Relaxed structures from a DFT study of C2H6 adsorbed on Ru/Si-terminated CsCl-type RuSi(110)

They can include metastable forms and reference structures, such as a clean host or a free molecule. Learned potentials proposed many of the starting structures, and made any amorphous part.

A slab (C2H6Ru32Si32), relaxed in rev-vdW-DF2 with the first 32 atoms held:
72
Lattice="10.1525 0 0 -3.3842 9.5719 0 0 0 25" pbc="T T F"
Ru 0.846 1.196 6
Si 3.384 1.196 6
Ru 5.922 1.196 6
Si 8.46 1.196 6
Si 0 3.59 6
Ru 2.538 3.59 6
Si 5.076 3.59 6
Ru 7.614 3.59 6
Ru -0.846 5.982 6
Si 1.692 5.982 6
Ru 4.23 5.982 6
Si 6.768 5.982 6
Si -1.692 8.375 6
Ru 0.846 8.375 6
Si 3.384 8.375 6
Ru 5.922 8.375 6
Si 0 0 8.072
Ru 2.538 0 8.072
Si 5.076 0 8.072
Ru 7.614 0 8.072
Ru -0.846 2.393 8.072
Si 1.692 2.393 8.072
Ru 4.23 2.393 8.072
Si 6.768 2.393 8.072
Si -1.692 4.786 8.072
Ru 0.846 4.786 8.072
Si 3.384 4.786 8.072
Ru 5.922 4.786 8.072
Ru -2.538 7.179 8.072
Si 0 7.179 8.072
Ru 2.538 7.179 8.072
Si 5.076 7.179 8.072
Ru 0.852 1.193 10.095
Ru 5.919 1.197 10.093
Ru 2.539 3.587 10.093
Ru 7.616 3.588 10.09
Ru -0.845 5.982 10.09
Ru 4.229 5.983 10.089
Ru 0.841 8.379 10.095
Ru 5.921 8.377 10.09
Si 3.384 1.196 10.186
Si 8.46 1.196 10.184
Si -0.001 3.59 10.184
Si 5.077 3.59 10.182
Si 1.692 5.982 10.183
Si 6.768 5.982 10.179
Si -1.693 8.374 10.185
Si 3.385 8.374 10.184
Ru 7.612 0.002 12.127
Ru -0.844 2.39 12.126
Ru 4.232 2.399 12.132
Ru 0.846 4.787 12.127
Ru 5.925 4.788 12.123
Ru 2.537 7.178 12.126
Ru 7.61 7.174 12.124
Ru -0.847 9.568 12.14
Si 1.69 2.402 12.25
Si 6.774 2.399 12.271
Si -1.692 4.783 12.278
Si 3.387 4.793 12.272
Si -0.004 7.171 12.267
Si 5.073 7.178 12.278
Si 1.698 9.569 12.253
Si 6.759 9.564 12.264
H 2.635 0.066 14.65
H 3.986 2.208 14.845
C 2.646 0.655 15.593
H 1.733 1.27 15.594
H 4.815 0.884 15.688
C 3.906 1.503 15.696
H -0.813 9.501 16.416
H 3.913 2.107 16.616

A slab (C2H6Ru32Si32), relaxed in rev-vdW-DF2 with the first 32 atoms held:
72
Lattice="10.1525 0 0 -3.3842 9.5719 0 0 0 25" pbc="T T F"
Ru 0.846 1.196 6
Si 3.384 1.196 6
Ru 5.922 1.196 6
Si 8.46 1.196 6
Si 0 3.59 6
Ru 2.538 3.59 6
Si 5.076 3.59 6
Ru 7.614 3.59 6
Ru -0.846 5.982 6
Si 1.692 5.982 6
Ru 4.23 5.982 6
Si 6.768 5.982 6
Si -1.692 8.375 6
Ru 0.846 8.375 6
Si 3.384 8.375 6
Ru 5.922 8.375 6
Si 0 0 8.072
Ru 2.538 0 8.072
Si 5.076 0 8.072
Ru 7.614 0 8.072
Ru -0.846 2.393 8.072
Si 1.692 2.393 8.072
Ru 4.23 2.393 8.072
Si 6.768 2.393 8.072
Si -1.692 4.786 8.072
Ru 0.846 4.786 8.072
Si 3.384 4.786 8.072
Ru 5.922 4.786 8.072
Ru -2.538 7.179 8.072
Si 0 7.179 8.072
Ru 2.538 7.179 8.072
Si 5.076 7.179 8.072
Ru 0.847 1.194 10.09
Ru 5.928 1.192 10.095
Ru 2.54 3.589 10.089
Ru 7.613 3.589 10.09
Ru -0.847 5.984 10.09
Ru 4.229 5.984 10.093
Ru 0.849 8.375 10.093
Ru 5.916 8.379 10.095
Si 3.383 1.197 10.184
Si 8.461 1.197 10.185
Si 0 3.59 10.179
Si 5.076 3.59 10.184
Si 1.692 5.982 10.182
Si 6.769 5.982 10.184
Si -1.692 8.375 10.184
Si 3.384 8.375 10.186
Ru 7.615 0.004 12.14
Ru -0.842 2.398 12.124
Ru 4.231 2.393 12.126
Ru 0.844 4.784 12.123
Ru 5.923 4.784 12.127
Ru 2.536 7.173 12.131
Ru 7.612 7.181 12.126
Ru -0.844 9.57 12.127
Si 0.008 0.007 12.264
Si 5.07 0.002 12.252
Si 1.695 2.394 12.278
Si 6.772 2.401 12.266
Si -1.692 4.789 12.278
Si 3.381 4.779 12.273
Si -0.007 7.173 12.272
Si 5.078 7.17 12.252
H 4.115 9.498 14.644
H 2.748 7.37 14.861
H 4.994 8.309 15.628
C 4.085 8.929 15.599
C 2.819 8.091 15.699
H 1.913 8.715 15.664
H 7.535 0.101 16.407
H 2.793 7.506 16.63

A slab (C2H6Ru32Si32), relaxed in rev-vdW-DF2 with the first 32 atoms held:
72
Lattice="10.1525 0 0 -3.3842 9.5719 0 0 0 25" pbc="T T F"
Ru 0.846 1.196 6
Si 3.384 1.196 6
Ru 5.922 1.196 6
Si 8.46 1.196 6
Si 0 3.59 6
Ru 2.538 3.59 6
Si 5.076 3.59 6
Ru 7.614 3.59 6
Ru -0.846 5.982 6
Si 1.692 5.982 6
Ru 4.23 5.982 6
Si 6.768 5.982 6
Si -1.692 8.375 6
Ru 0.846 8.375 6
Si 3.384 8.375 6
Ru 5.922 8.375 6
Si 0 0 8.072
Ru 2.538 0 8.072
Si 5.076 0 8.072
Ru 7.614 0 8.072
Ru -0.846 2.393 8.072
Si 1.692 2.393 8.072
Ru 4.23 2.393 8.072
Si 6.768 2.393 8.072
Si -1.692 4.786 8.072
Ru 0.846 4.786 8.072
Si 3.384 4.786 8.072
Ru 5.922 4.786 8.072
Ru -2.538 7.179 8.072
Si 0 7.179 8.072
Ru 2.538 7.179 8.072
Si 5.076 7.179 8.072
Ru 0.841 1.201 10.095
Ru 5.922 1.198 10.09
Ru 2.535 3.59 10.093
Ru 7.619 3.586 10.095
Ru -0.844 5.98 10.093
Ru 4.231 5.981 10.089
Ru 0.844 8.376 10.09
Ru 5.924 8.375 10.09
Si 3.385 1.196 10.184
Si 8.46 1.196 10.184
Si 0 3.59 10.186
Si 5.076 3.59 10.183
Si 1.693 5.983 10.182
Si 6.767 5.983 10.184
Si -1.692 8.376 10.184
Si 3.384 8.375 10.179
Ru 2.535 0.002 12.127
Ru 4.231 2.393 12.127
Ru 9.302 2.391 12.139
Ru 0.851 4.79 12.132
Ru 5.922 4.785 12.126
Ru -2.536 7.178 12.127
Ru 2.539 7.182 12.124
Ru 4.227 9.567 12.124
Si 5.074 0 12.278
Si 1.7 2.394 12.254
Si 6.762 2.387 12.267
Si 3.389 4.791 12.272
Si 8.456 4.791 12.251
Si 0.003 7.188 12.271
Si 5.077 7.176 12.278
Si 6.764 9.562 12.265
H -0.846 2.537 14.654
H 0.698 4.543 14.851
C -0.329 2.772 15.61
H -0.857 4.891 15.635
H 0.559 2.125 15.658
C 0.035 4.248 15.688
H 9.138 2.475 16.417
H 0.569 4.484 16.621

A slab (C2H6Ru32Si32), relaxed in rev-vdW-DF2 with the first 32 atoms held:
72
Lattice="10.1525 0 0 -3.3842 9.5719 0 0 0 25" pbc="T T F"
Ru 0.846 1.196 6
Si 3.384 1.196 6
Ru 5.922 1.196 6
Si 8.46 1.196 6
Si 0 3.59 6
Ru 2.538 3.59 6
Si 5.076 3.59 6
Ru 7.614 3.59 6
Ru -0.846 5.982 6
Si 1.692 5.982 6
Ru 4.23 5.982 6
Si 6.768 5.982 6
Si -1.692 8.375 6
Ru 0.846 8.375 6
Si 3.384 8.375 6
Ru 5.922 8.375 6
Si 0 0 8.072
Ru 2.538 0 8.072
Si 5.076 0 8.072
Ru 7.614 0 8.072
Ru -0.846 2.393 8.072
Si 1.692 2.393 8.072
Ru 4.23 2.393 8.072
Si 6.768 2.393 8.072
Si -1.692 4.786 8.072
Ru 0.846 4.786 8.072
Si 3.384 4.786 8.072
Ru 5.922 4.786 8.072
Ru -2.538 7.179 8.072
Si 0 7.179 8.072
Ru 2.538 7.179 8.072
Si 5.076 7.179 8.072
Ru 0.838 1.202 10.097
Ru 5.924 1.197 10.092
Ru 2.539 3.587 10.09
Ru 7.622 3.584 10.097
Ru -0.848 5.982 10.09
Ru 4.232 5.982 10.089
Ru 0.844 8.377 10.089
Ru 5.923 8.377 10.092
Si 3.385 1.196 10.184
Si 8.46 1.196 10.187
Si 0.001 3.591 10.186
Si 5.075 3.59 10.184
Si 1.693 5.983 10.179
Si 6.768 5.983 10.184
Si -1.691 8.375 10.184
Si 3.384 8.374 10.181
Ru 2.535 0.003 12.126
Ru -0.847 2.396 12.145
Ru 4.231 2.392 12.127
Ru 0.851 4.792 12.124
Ru 5.924 4.786 12.126
Ru -2.538 7.177 12.128
Ru 2.536 7.178 12.123
Ru 4.227 9.564 12.128
Si 1.701 2.401 12.26
Si 6.76 2.392 12.251
Si -1.688 4.795 12.262
Si 3.389 4.788 12.278
Si 0.001 7.184 12.278
Si 5.073 7.172 12.275
Si 1.686 9.566 12.274
Si 6.768 9.561 12.252
H 9.216 2.382 14.541
H 7.872 0.273 14.985
H 7.015 1.692 15.621
C 9.184 1.92 15.555
C 7.926 1.084 15.734
H -0.052 1.319 15.656
H -0.917 2.753 16.271
H 7.896 0.613 16.728

A slab (C2H6Ru32Si32), relaxed in rev-vdW-DF2 with the first 32 atoms held:
72
Lattice="10.1525 0 0 -3.3842 9.5719 0 0 0 25" pbc="T T F"
Ru 0.846 1.196 6
Si 3.384 1.196 6
Ru 5.922 1.196 6
Si 8.46 1.196 6
Si 0 3.59 6
Ru 2.538 3.59 6
Si 5.076 3.59 6
Ru 7.614 3.59 6
Ru -0.846 5.982 6
Si 1.692 5.982 6
Ru 4.23 5.982 6
Si 6.768 5.982 6
Si -1.692 8.375 6
Ru 0.846 8.375 6
Si 3.384 8.375 6
Ru 5.922 8.375 6
Si 0 0 8.072
Ru 2.538 0 8.072
Si 5.076 0 8.072
Ru 7.614 0 8.072
Ru -0.846 2.393 8.072
Si 1.692 2.393 8.072
Ru 4.23 2.393 8.072
Si 6.768 2.393 8.072
Si -1.692 4.786 8.072
Ru 0.846 4.786 8.072
Si 3.384 4.786 8.072
Ru 5.922 4.786 8.072
Ru -2.538 7.179 8.072
Si 0 7.179 8.072
Ru 2.538 7.179 8.072
Si 5.076 7.179 8.072
Ru 0.857 1.189 10.099
Ru 5.923 1.194 10.091
Ru 2.536 3.589 10.091
Ru 7.616 3.588 10.088
Ru -0.844 5.982 10.091
Ru 4.228 5.984 10.089
Ru 0.835 8.383 10.098
Ru 5.921 8.378 10.091
Si 3.385 1.198 10.188
Si 8.46 1.197 10.184
Si -0.001 3.589 10.184
Si 5.077 3.591 10.179
Si 1.693 5.982 10.184
Si 6.767 5.981 10.179
Si -1.694 8.374 10.187
Si 3.385 8.375 10.184
Ru 7.614 0 12.129
Ru -0.843 2.391 12.125
Ru 4.236 2.401 12.124
Ru 0.846 4.785 12.128
Ru 5.922 4.786 12.122
Ru 2.533 7.182 12.125
Ru 7.608 7.17 12.123
Ru 2.537 0 12.151
Si -0.006 7.164 12.25
Si 5.087 0.009 12.254
Si 1.696 2.405 12.257
Si 6.774 2.398 12.278
Si 3.386 4.793 12.279
Si 8.458 4.779 12.28
Si 5.07 7.175 12.278
Si 6.757 9.563 12.256
H -0.818 9.546 14.425
H -0.137 7.338 15.492
C -0.79 9.416 15.536
H 1.193 8.511 15.576
H -1.825 9.206 15.843
H 2.893 0.82 15.946
C 0.17 8.303 15.925
H 0.209 8.178 17.017
